Relaxed structures from a DFT study of interstitial H near the interface of amorphous Al2O3 on amorphous In3GaZn2O8

They can include metastable forms and reference structures, such as a clean host or a free molecule. Learned potentials proposed many of the starting structures, and made any amorphous part.

A periodic cell (Al52Ga10HIn30O158Zn20, charge +1), relaxed in r2SCAN:
271
Lattice="11 0 0 0 11 0 0 0 26.1985" pbc="T T T"
In 8.273 3.551 0.239
O 0.383 10.138 0.184
O 7.639 9.545 0.259
In 2.496 3.833 0.499
O 5.611 7.199 0.644
H 2.83 1.431 0.939
Zn 4.5 10.776 0.895
Ga 5.754 5.282 1.013
Zn 7.652 0.482 1.074
O 5.965 3.192 1.065
O 9.348 5.067 1.056
In 3.514 7.417 1.132
In 9.468 9.095 1.102
O 1.381 7.82 1.214
O 3.865 5.214 1.377
In 0.116 6.122 1.423
O 9.032 2.125 1.616
Zn 10.94 2.489 1.565
O 3.197 1.98 1.748
O 3.382 9.595 1.803
Zn 1.418 9.841 1.892
O 5.981 0.172 2.177
O 1.053 3.929 2.242
O 9.428 7.46 2.408
O 0.84 0.809 2.532
O 8.852 10.542 2.56
In 5.389 2.103 2.687
O 6.54 5.587 2.731
Zn 8.466 5.665 2.686
O 3.935 7.173 3.227
Ga 2.324 1.536 3.445
Zn 4.088 5.099 3.386
Ga 10.349 0.081 3.517
Zn 8.835 2.682 3.486
O 0.542 6.473 3.611
O 0.24 9.432 3.6
In 4.177 9.32 3.739
O 7.145 1.893 3.92
O 9.411 4.436 4.001
O 4.665 3.403 4.069
Ga 10.159 7.692 4.126
O 6.134 8.911 4.125
O 3.567 0.356 4.204
In 7.235 10.668 4.191
In 0.62 4.377 4.278
Zn 2.272 7.044 4.322
In 6.387 6.848 4.532
O 10.009 1.492 4.584
O 2.646 5.213 4.799
O 1.749 2.534 4.876
O 8.5 7.096 5.002
O 2.85 8.655 5.274
Zn 1.094 9.475 5.383
In 6.247 2.85 5.585
O 6.79 4.958 5.644
O 8.813 10.146 5.574
O 10.799 8.067 5.888
Zn 4.243 0.527 6.039
O 6.267 0.471 5.963
In 8.925 4.937 6.052
O 5.138 6.946 6.245
In 3.018 3.931 6.297
O 0.111 4.837 6.266
In 9.15 1.034 6.476
Zn 1.139 1.576 6.526
O 4.443 2.412 6.578
O 8.069 2.922 6.711
In 8.841 8.373 6.858
O 1.101 10.648 6.862
Zn 0.348 6.546 7.077
In 3.859 8.228 7.168
Zn 5.823 5.472 7.294
O 10.57 2.067 7.471
O 9.326 6.374 7.634
O 4.247 10.293 7.583
O 2.082 2.788 7.773
O 1.751 7.738 7.872
O 7.125 8.719 7.979
In 6.394 10.742 7.985
O 4.118 4.735 8.073
Ga 0.9 9.453 8.225
O 8.334 0.532 8.366
In 3.978 2.53 8.704
In 7.75 2.76 8.832
O 10.143 9.113 8.769
O 5.921 1.699 8.882
O 6.786 4.812 8.888
In 0.339 3.003 9.129
Zn 8.597 5.58 9.255
O 4.351 8.03 9.253
O 9.4 3.833 9.703
Zn 2.246 7.501 9.834
O 1.789 9.634 9.838
In 6.547 8.168 9.932
In 3.93 10.101 9.877
O 3.241 1.062 9.999
In 4.8 5.2 10.056
In 9.223 0.058 10.176
O 6.058 10.216 10.165
O 10.835 1.298 10.338
Ga 10.133 8.036 10.34
O 1.82 3.734 10.386
O 8.479 7.188 10.397
O 0.5 6.885 10.609
Zn 1.479 0.423 10.669
O 4.613 3.238 10.701
Zn 5.932 1.605 10.905
O 7.926 1.659 10.86
O 3.186 6.311 11.058
O 5.995 6.491 11.154
O 9.831 9.505 11.505
Ga 2.984 2.752 11.57
In 1.413 5.303 11.841
In 9.183 2.946 11.872
O 3.715 9.537 12.006
Zn 7.859 6.389 12.146
O 2.077 1.297 12.313
In 4.472 7.478 12.305
O 10.823 3.99 12.401
O 7.915 4.531 12.579
O 5.288 1.236 12.679
O 6.235 8.582 12.661
O 2.897 4.088 12.844
Zn 5.498 10.352 12.809
O 9.991 1.392 13.283
Ga 9.91 8.972 13.295
O 8.689 7.573 13.484
Ga 0.809 1.447 13.595
O 0.616 8.391 13.716
In 2.445 9.486 13.651
O 0.89 5.672 13.995
O 3.389 7.547 14.012
Al 10.933 4.232 14.127
Ga 5.875 2.068 14.187
O 5.665 3.911 14.243
Al 7.515 4.23 14.276
O 7.69 2.422 14.44
Zn 3.831 4.501 14.372
In 7.122 8.511 14.575
O 1.299 10.97 14.583
O 0.908 2.896 14.723
O 6.345 10.463 14.669
O 9.405 9.934 14.816
Al 0.745 7.098 14.932
O 9.416 4.52 14.979
In 9.126 1.089 15.21
O 7.265 5.724 15.345
O 3.046 9.407 15.725
O 10.2 7.264 15.843
O 5.237 1.589 15.915
O 4.041 5.786 15.909
Al 8.964 5.975 15.934
Al 3.629 7.658 15.859
O 5.61 7.705 15.943
O 1.908 6.897 16.215
Al 6.138 0.083 16.284
O 2.994 3.541 16.277
Al 9.761 8.97 16.303
Al 1.8 10.546 16.276
Al 5.762 5.874 16.392
Al 1.205 2.662 16.478
O 8.073 8.487 16.621
O 10.369 2.088 16.687
Al 2.369 5.21 16.7
O 7.818 0.42 16.798
O 2.022 1.165 16.897
Al 4.535 2.889 16.942
O 0.271 9.739 16.958
O 0.639 4.324 17.065
O 5.733 4.199 17.225
Al 9.774 3.589 17.44
O 5.489 9.88 17.4
O 8.886 5.171 17.514
Al 6.53 8.307 17.487
O 8.035 2.902 17.862
O 3.85 7.789 17.864
O 6.619 6.435 17.966
Al 7.264 4.481 18.117
O 2.584 10.289 18.239
Al 7.92 1.241 18.36
O 4.196 2.043 18.436
Al 4.086 9.44 18.363
O 2.548 5.333 18.454
Al 2.529 1.163 18.718
Al 0.83 9.651 18.696
O 1.426 2.602 18.859
Al 2.71 6.997 18.947
Al 1.115 4.401 19.102
O 6.472 0.631 19.195
O 10.184 3.526 19.237
O 1.324 8.026 19.169
O 6.819 8.591 19.246
O 10.165 9.133 19.329
O 9.328 0.928 19.401
O 0.042 5.778 19.498
O 0.778 0.239 19.605
Al 10.89 1.892 19.592
Al 7.217 6.865 19.681
Al 5.056 1.579 19.943
O 7.501 4.789 19.877
Al 10.672 7.476 19.938
Al 9.431 5.085 20.006
O 8.924 6.856 20.053
O 4.539 9.418 20.164
Al 6.392 10.041 20.302
Al 9.515 10.409 20.31
O 3.35 0.922 20.412
O 3.441 6.845 20.543
O 5.89 2.902 20.91
O 1.858 4.346 20.909
O 5.937 6.461 20.866
O 7.992 10.222 21.081
O 0.45 1.945 21.336
Al 6.117 4.712 21.288
Al 4.83 7.827 21.304
O 5.567 0.418 21.419
Al 0.978 0.238 21.504
Al 3.776 10.53 21.51
Al 2.958 5.547 21.62
O 2.072 9.856 21.572
O 9.787 4.715 21.717
O 0.162 7.461 21.653
O 10.425 10.483 21.809
O 6.18 8.823 22.006
Al 1.426 3.126 22.118
Al 6.449 1.777 22.221
O 4.377 4.628 22.175
Al 1.721 8.187 22.412
Al 0.172 5.792 22.548
O 8.143 2.199 22.649
O 3.648 8.32 22.61
Al 7.624 9.527 22.651
O 7.171 4.848 22.805
O 1.945 6.356 22.802
Al 8.721 3.93 22.881
O 2.806 2.422 23.026
O 0.715 4.112 23.328
O 3.954 10.924 23.322
Al 4.158 3.462 23.487
O 9.056 8.907 23.495
Al 10.52 10.045 23.498
O 7.089 0.005 23.608
O 1.073 0.44 23.554
O 5.609 2.443 23.649
O 0.78 8.815 23.897
Al 2.712 0.928 24.043
O 10.135 5.967 23.987
O 5.039 6.453 24.079
Al 8.375 1.26 24.19
Al 6.597 5.804 24.218
Al 4.158 7.906 24.233
Al 5.431 10.76 24.286
O 9.281 3.541 24.527
Al 9.34 7.415 24.468
O 9.825 0.356 24.598
O 7.615 7.153 24.837
Al 10.945 4.197 24.892
O 5.386 9.103 24.886
O 4.023 3.464 25.26
Al 0.521 0.774 25.385
O 2.848 8.055 25.388
O 7.441 1.78 25.603
Al 5.642 2.536 25.557
O 6.64 4.698 25.588
O 5.078 0.798 25.655
O 2.333 0.872 25.747
Al 1.064 8.451 25.654
O 0.35 2.542 25.83
O 10.313 7.792 25.888
Al 6.615 8.255 25.866
O 1.034 5.142 25.959

A periodic cell (Al52Ga10HIn30O158Zn20, charge +1), relaxed in r2SCAN:
271
Lattice="11 0 0 0 11 0 0 0 26.1985" pbc="T T T"
O 0.399 10.06 0.192
In 8.283 3.531 0.338
O 7.603 9.542 0.264
O 5.565 7.177 0.637
In 2.547 3.721 0.665
Zn 3.508 0.254 0.943
Zn 7.563 0.419 1.138
O 6.001 3.268 1.142
O 9.24 5.13 1.075
Ga 5.743 5.294 1.071
In 3.471 7.417 1.116
In 9.425 9.025 1.073
O 1.312 7.705 1.161
O 3.853 5.205 1.417
In 0.101 5.992 1.442
O 9.066 2.096 1.644
Zn 10.99 2.306 1.648
O 3.26 9.599 1.806
O 3.292 1.992 1.916
Zn 1.303 9.652 1.989
O 5.978 0.167 2.312
O 0.995 3.871 2.274
O 9.458 7.443 2.416
O 8.882 10.5 2.539
O 0.862 0.726 2.605
In 5.378 2.112 2.741
O 6.523 5.649 2.778
Zn 8.45 5.695 2.763
O 3.914 7.211 3.19
Zn 4.142 5.151 3.436
Ga 2.344 1.509 3.502
Zn 8.869 2.699 3.505
Ga 10.31 0.017 3.603
O 0.566 6.447 3.618
O 0.23 9.376 3.656
In 4.226 9.361 3.663
O 7.179 1.948 3.953
O 9.433 4.456 4.025
Ga 10.195 7.675 4.138
O 4.738 3.478 4.155
O 6.141 8.911 4.195
In 7.221 10.696 4.172
O 3.569 0.325 4.271
In 0.642 4.364 4.325
Zn 2.294 7.052 4.33
O 10.049 1.509 4.588
In 6.421 6.875 4.602
O 2.658 5.222 4.816
O 1.78 2.536 4.914
O 8.54 7.111 5.014
O 2.908 8.656 5.26
Zn 1.158 9.448 5.417
O 8.887 10.173 5.503
In 6.294 2.879 5.618
O 6.85 4.988 5.691
O 10.84 8.052 5.913
O 6.337 0.477 5.993
Zn 4.304 0.506 6.06
In 8.963 4.946 6.089
In 3.097 3.903 6.27
O 0.125 4.829 6.306
O 5.131 6.908 6.269
In 9.162 1.05 6.472
Zn 1.178 1.566 6.557
O 4.497 2.384 6.608
O 8.109 2.938 6.746
In 8.893 8.397 6.855
O 1.138 10.639 6.878
Zn 0.381 6.539 7.109
In 3.881 8.23 7.163
Zn 5.857 5.467 7.33
O 10.6 2.043 7.49
O 4.289 10.282 7.603
O 9.36 6.395 7.661
O 2.118 2.803 7.775
O 1.781 7.74 7.889
O 7.163 8.716 7.958
In 6.431 10.741 8.007
O 4.156 4.715 8.086
Ga 0.928 9.453 8.244
O 8.37 0.526 8.37
In 4.005 2.526 8.716
O 10.169 9.122 8.781
O 5.952 1.697 8.911
In 7.78 2.761 8.856
O 6.82 4.81 8.921
In 0.369 3.01 9.125
Zn 8.632 5.581 9.27
O 4.385 8.015 9.252
O 9.434 3.836 9.722
Zn 2.266 7.498 9.844
In 6.571 8.148 9.91
O 1.817 9.629 9.857
In 3.962 10.092 9.877
O 3.268 1.05 9.996
In 4.81 5.202 10.067
In 9.259 0.065 10.182
O 6.092 10.193 10.171
Ga 10.149 8.038 10.347
O 10.867 1.308 10.354
O 1.828 3.744 10.403
O 8.496 7.189 10.41
O 0.515 6.886 10.621
Zn 1.511 0.428 10.67
O 4.627 3.241 10.719
Zn 5.955 1.618 10.919
O 7.954 1.663 10.872
O 3.199 6.312 11.069
O 6.014 6.487 11.162
O 9.848 9.507 11.513
Ga 2.997 2.768 11.58
In 9.21 2.952 11.881
In 1.418 5.311 11.861
O 3.741 9.536 12.004
Zn 7.867 6.394 12.158
O 2.104 1.305 12.317
In 4.494 7.477 12.307
O 10.829 4.007 12.441
O 7.955 4.542 12.619
O 5.307 1.232 12.68
O 6.255 8.575 12.673
Zn 5.518 10.348 12.798
O 2.904 4.098 12.854
O 10.009 1.391 13.282
Ga 9.922 8.969 13.298
O 8.707 7.567 13.501
Ga 0.828 1.453 13.59
In 2.457 9.482 13.636
O 0.626 8.39 13.719
O 0.902 5.673 14.028
O 3.395 7.547 14.005
Ga 5.892 2.057 14.189
O 5.674 3.903 14.25
Al 10.947 4.234 14.169
Al 7.513 4.223 14.297
O 7.705 2.42 14.448
Zn 3.841 4.5 14.378
In 7.139 8.524 14.577
O 1.31 10.964 14.563
O 0.922 2.887 14.732
O 6.349 10.471 14.665
O 9.401 9.931 14.814
Al 0.752 7.109 14.945
O 9.447 4.491 15.084
In 9.147 1.085 15.205
O 7.277 5.721 15.356
O 3.071 9.416 15.714
Al 3.638 7.665 15.849
O 5.246 1.593 15.916
O 4.045 5.797 15.9
O 10.211 7.274 15.858
O 5.616 7.713 15.936
Al 8.964 6.002 15.962
O 1.92 6.921 16.223
Al 6.142 0.085 16.28
O 3.005 3.555 16.269
Al 9.764 8.977 16.306
Al 1.82 10.552 16.252
Al 5.762 5.888 16.39
Al 1.225 2.666 16.489
O 8.079 8.476 16.623
O 10.387 2.078 16.694
Al 2.375 5.225 16.687
O 7.826 0.416 16.783
O 2.062 1.169 16.865
Al 4.544 2.904 16.929
O 0.286 9.749 16.923
O 0.646 4.344 17.029
O 5.731 4.217 17.217
Al 9.769 3.622 17.355
O 5.494 9.882 17.396
Al 6.53 8.31 17.486
O 8.883 5.21 17.55
O 8.032 2.925 17.806
O 3.853 7.787 17.867
O 6.605 6.451 17.967
Al 7.256 4.496 18.111
O 2.586 10.298 18.221
Al 7.913 1.269 18.324
Al 4.08 9.442 18.34
O 4.204 2.076 18.429
O 2.542 5.338 18.445
Al 2.551 1.179 18.684
Al 0.824 9.654 18.654
O 1.426 2.607 18.803
Al 2.697 7.001 18.942
Al 1.087 4.411 19.059
O 6.463 0.662 19.159
O 10.191 3.536 19.162
O 1.32 8.046 19.165
O 6.816 8.604 19.246
O 10.135 9.131 19.256
O 9.309 0.928 19.364
O 0.028 5.802 19.436
O 0.759 0.237 19.547
Al 10.87 1.895 19.514
Al 7.202 6.872 19.686
Al 5.067 1.62 19.938
O 7.482 4.802 19.867
Al 9.422 5.084 19.938
Al 10.65 7.484 19.903
O 8.911 6.86 20.049
O 4.527 9.43 20.144
Al 9.461 10.392 20.248
Al 6.369 10.073 20.266
O 3.351 0.949 20.381
O 3.403 6.848 20.555
O 5.89 2.929 20.924
O 1.808 4.361 20.894
O 5.915 6.474 20.872
O 7.954 10.25 21.065
O 0.418 1.93 21.27
Al 6.124 4.723 21.3
Al 4.799 7.834 21.309
Al 0.919 0.218 21.412
O 5.572 0.459 21.389
Al 3.791 10.562 21.454
O 9.834 4.659 21.619
Al 2.913 5.549 21.631
O 0.141 7.477 21.618
O 2.078 9.898 21.569
O 10.391 10.431 21.735
O 6.122 8.859 22.017
Al 1.34 3.138 22.069
Al 6.48 1.811 22.247
O 4.331 4.631 22.196
Al 1.689 8.186 22.391
Al 0.088 5.794 22.51
O 3.593 8.303 22.608
Al 7.554 9.597 22.644
O 8.146 2.32 22.699
O 7.173 4.908 22.813
O 1.858 6.332 22.811
O 2.732 2.42 22.982
Al 8.815 4.137 22.982
O 0.627 4.066 23.344
O 3.979 10.945 23.278
Al 10.438 10.018 23.433
O 0.954 0.424 23.479
Al 4.094 3.444 23.487
O 8.966 8.915 23.463
O 7.052 0.095 23.604
O 5.577 2.479 23.652
O 9.771 5.914 23.74
Al 2.599 0.847 23.815
O 0.733 8.822 23.863
O 4.978 6.47 24.089
Al 8.435 1.409 24.23
Al 6.531 5.813 24.218
Al 4.121 7.937 24.232
Al 5.422 10.802 24.304
Al 9.211 7.4 24.409
O 9.789 0.315 24.596
O 9.335 3.402 24.613
O 7.521 7.154 24.88
O 5.345 9.148 24.883
Al 0.069 3.829 24.971
O 3.977 3.423 25.281
Al 0.52 0.6 25.357
O 2.8 8.052 25.375
O 2.415 0.668 25.541
H 4.076 1.255 25.472
Al 5.742 2.782 25.542
O 6.563 4.603 25.521
O 7.393 1.798 25.639
Al 1.007 8.395 25.618
O 4.98 0.936 25.7
O 10.255 7.746 25.785
O 0.441 2.308 25.892
Al 6.542 8.281 25.887
O 1 4.936 25.989

A periodic cell (Al52Ga10HIn30O158Zn20, charge +1), relaxed in r2SCAN:
271
Lattice="11 0 0 0 11 0 0 0 26.1985" pbc="T T T"
H 2.663 1.153 0.153
O 7.619 9.601 0.247
O 0.325 10.11 0.151
In 8.226 3.56 0.288
In 2.605 3.747 0.734
O 5.584 7.259 0.682
Ga 5.767 5.349 1.044
Zn 4.399 0.026 1.121
Zn 7.63 0.51 1.109
O 5.981 3.223 1.084
In 3.49 7.468 1.13
In 9.434 9.111 1.078
O 9.341 4.998 1.179
O 1.336 7.844 1.17
In 10.997 6.223 1.317
O 3.888 5.252 1.427
O 9.018 2.09 1.607
Zn 10.94 2.267 1.61
O 3.39 1.871 1.795
O 3.357 9.604 1.804
Zn 1.4 9.818 1.927
O 6.013 0.237 2.257
O 1.268 3.426 2.439
O 9.413 7.471 2.369
O 0.842 0.669 2.578
O 8.856 10.521 2.578
In 5.378 2.201 2.762
O 6.537 5.636 2.767
Zn 8.465 5.64 2.785
O 3.874 7.214 3.22
Ga 2.301 1.636 3.369
Zn 8.863 2.659 3.485
Zn 4.138 5.202 3.458
O 0.527 6.383 3.513
O 0.23 9.34 3.624
Ga 10.325 10.986 3.619
In 4.143 9.341 3.76
O 7.155 1.946 3.955
O 9.441 4.4 4.039
Ga 10.188 7.656 4.095
O 3.535 0.362 4.223
O 4.719 3.527 4.183
O 6.109 8.925 4.154
In 7.219 10.685 4.182
In 0.64 4.317 4.298
Zn 2.217 7.034 4.306
O 10.042 1.488 4.582
In 6.425 6.883 4.581
O 2.618 5.223 4.816
O 1.803 2.501 4.949
O 8.538 7.098 4.97
O 2.836 8.618 5.29
Zn 1.1 9.452 5.408
O 8.888 10.154 5.514
In 6.295 2.876 5.639
O 6.86 4.984 5.686
O 10.838 7.999 5.873
Zn 4.27 0.515 6.017
O 6.317 0.466 5.977
In 8.971 4.912 6.091
In 3.082 3.88 6.249
O 5.135 6.919 6.247
O 0.126 4.814 6.284
In 9.182 1.031 6.482
Zn 1.194 1.545 6.559
O 4.499 2.377 6.608
O 8.112 2.917 6.749
In 8.897 8.37 6.841
O 1.091 10.621 6.881
Zn 0.388 6.514 7.099
In 3.862 8.211 7.164
Zn 5.849 5.468 7.313
O 10.609 2.042 7.484
O 9.356 6.377 7.647
O 4.273 10.275 7.573
O 2.12 2.794 7.786
O 1.765 7.721 7.896
O 7.159 8.704 7.932
In 6.417 10.732 7.987
O 4.152 4.719 8.071
Ga 0.919 9.435 8.249
O 8.36 0.516 8.368
In 4.003 2.525 8.713
O 10.159 9.099 8.774
O 5.947 1.688 8.908
In 7.774 2.751 8.857
O 6.813 4.806 8.909
In 0.371 2.999 9.127
O 4.378 8.006 9.241
Zn 8.626 5.571 9.263
O 9.43 3.827 9.717
Zn 2.255 7.492 9.849
In 6.567 8.136 9.881
O 1.816 9.621 9.854
In 3.961 10.085 9.867
O 3.273 1.043 9.997
In 4.805 5.204 10.054
O 6.09 10.176 10.149
In 9.248 0.06 10.183
O 10.865 1.292 10.345
Ga 10.139 8.029 10.346
O 1.827 3.741 10.405
O 8.489 7.18 10.4
O 0.507 6.882 10.629
Zn 1.514 0.423 10.668
O 4.624 3.243 10.715
Zn 5.945 1.618 10.918
O 7.947 1.657 10.872
O 3.196 6.31 11.069
O 6.007 6.494 11.151
O 9.839 9.5 11.508
Ga 2.997 2.768 11.581
In 9.198 2.954 11.88
In 1.417 5.308 11.86
O 3.736 9.537 12.001
Zn 7.856 6.397 12.153
O 2.099 1.307 12.315
In 4.489 7.48 12.305
O 10.825 4.004 12.429
O 7.934 4.54 12.602
O 5.303 1.233 12.682
O 6.244 8.576 12.684
Zn 5.509 10.349 12.808
O 2.902 4.097 12.857
O 10.003 1.393 13.281
Ga 9.915 8.969 13.296
O 8.699 7.568 13.497
Ga 0.821 1.456 13.588
In 2.454 9.486 13.638
O 0.622 8.395 13.72
O 0.897 5.676 14.021
O 3.392 7.551 14.007
Ga 5.886 2.064 14.192
Al 10.937 4.239 14.155
O 5.671 3.908 14.252
Al 7.514 4.231 14.29
O 7.699 2.425 14.446
Zn 3.839 4.506 14.38
In 7.133 8.524 14.582
O 1.31 10.972 14.566
O 0.911 2.894 14.729
O 6.349 10.476 14.671
O 9.398 9.935 14.812
Al 0.748 7.11 14.942
O 9.427 4.511 15.037
In 9.139 1.091 15.206
O 7.266 5.729 15.353
O 3.062 9.419 15.718
O 5.241 1.598 15.921
O 4.041 5.798 15.906
Al 8.959 5.999 15.949
O 10.204 7.276 15.853
Al 3.633 7.667 15.851
O 5.611 7.715 15.945
O 1.913 6.918 16.223
Al 6.141 0.092 16.285
O 2.996 3.555 16.276
Al 9.761 8.98 16.303
Al 1.812 10.558 16.257
Al 5.759 5.888 16.395
Al 1.209 2.673 16.484
O 8.075 8.486 16.625
O 10.373 2.093 16.692
Al 2.367 5.224 16.693
O 7.824 0.426 16.792
O 2.035 1.176 16.879
Al 4.535 2.905 16.939
O 0.277 9.755 16.93
O 0.636 4.345 17.04
O 5.726 4.218 17.229
Al 9.764 3.62 17.392
O 5.492 9.887 17.399
O 8.878 5.205 17.534
Al 6.529 8.314 17.489
O 8.027 2.929 17.832
O 3.848 7.793 17.866
O 6.608 6.451 17.974
Al 7.255 4.503 18.121
O 2.581 10.302 18.223
Al 7.911 1.272 18.338
Al 4.076 9.449 18.338
O 4.19 2.069 18.436
O 2.535 5.342 18.451
Al 2.528 1.182 18.698
Al 0.821 9.664 18.662
O 1.421 2.621 18.829
Al 2.69 7.007 18.938
Al 1.088 4.418 19.079
O 6.46 0.667 19.171
O 10.183 3.543 19.194
O 1.311 8.048 19.155
O 6.816 8.608 19.247
O 10.138 9.143 19.273
O 9.315 0.941 19.376
O 0.022 5.803 19.458
O 0.772 0.256 19.555
Al 10.874 1.909 19.55
Al 7.205 6.877 19.691
Al 5.053 1.62 19.945
O 7.488 4.807 19.882
Al 10.652 7.491 19.911
Al 9.421 5.089 19.98
O 8.911 6.866 20.068
O 4.521 9.438 20.141
Al 6.37 10.074 20.273
Al 9.469 10.407 20.259
O 3.328 0.953 20.403
O 3.398 6.856 20.548
O 5.872 2.938 20.932
O 1.804 4.375 20.919
O 5.912 6.478 20.871
O 7.961 10.258 21.071
O 0.437 1.947 21.303
Al 6.115 4.735 21.318
Al 4.796 7.842 21.288
Al 0.962 0.237 21.425
O 5.557 0.461 21.394
Al 3.783 10.559 21.468
Al 2.918 5.562 21.637
O 0.154 7.485 21.622
O 2.077 9.877 21.559
O 9.831 4.662 21.663
O 10.418 10.467 21.73
O 6.127 8.857 21.987
Al 1.351 3.16 22.113
O 4.341 4.655 22.204
Al 6.439 1.82 22.253
Al 1.703 8.191 22.388
Al 0.103 5.809 22.537
O 3.612 8.294 22.607
Al 7.547 9.584 22.639
O 8.117 2.313 22.706
O 7.167 4.914 22.84
O 1.876 6.35 22.824
O 2.758 2.471 23.018
Al 8.788 4.102 22.989
O 3.956 10.936 23.282
O 0.66 4.102 23.394
O 8.98 8.927 23.444
Al 10.442 10.008 23.4
O 1.029 0.444 23.509
Al 4.117 3.503 23.532
O 7.03 0.069 23.593
O 5.557 2.47 23.677
O 9.833 5.974 23.777
Al 2.674 0.927 23.883
O 0.732 8.834 23.861
O 4.97 6.429 24.137
Al 8.347 1.323 24.19
Al 6.558 5.85 24.248
Al 4.127 7.909 24.232
Al 5.388 10.786 24.329
Al 9.233 7.438 24.415
O 9.766 0.321 24.517
O 9.331 3.499 24.621
O 7.536 7.226 24.858
O 5.354 9.112 24.853
Al 0.054 3.883 25.013
Al 0.421 0.636 25.294
O 3.965 3.42 25.313
O 2.801 8.059 25.366
O 2.316 0.658 25.593
O 7.402 1.795 25.612
Al 5.604 2.515 25.593
O 6.657 4.776 25.634
Al 1.03 8.467 25.615
O 5.022 0.799 25.704
O 10.275 7.747 25.822
O 0.39 2.317 25.868
Al 6.562 8.322 25.892
O 0.987 4.918 26.133
